Relaxed surfaces of ZrTiTe4 (P2/m)

Miller indices refer to the conventional cell with roughly a = 6.8 Å, b = 3.9 Å, c = 6.9 Å, beta = 90.1°. A slab's termination, or an adsorbate's site, needn't be the most stable one. Unless it was free, the lattice is the bulk crystal's, which may come from another functional.

A (001) slab (8 Te, 2 Ti and 2 Zr atoms), relaxed in r2SCAN+rVV10:
12
Lattice="3.8892 0 0 0 6.744 0 0 0 25.1873" pbc="T T F"
Te 1.945 1.203 7.477
Te 0 4.421 7.537
Zr 0 0 9.241
Ti 1.945 3.374 9.255
Te 0 2.316 10.949
Te 1.945 5.554 11.007
Te 1.945 1.187 14.181
Te 0 4.425 14.238
Ti 1.945 3.367 15.932
Zr 0 6.741 15.946
Te 0 2.319 17.651
Te 1.945 5.538 17.71
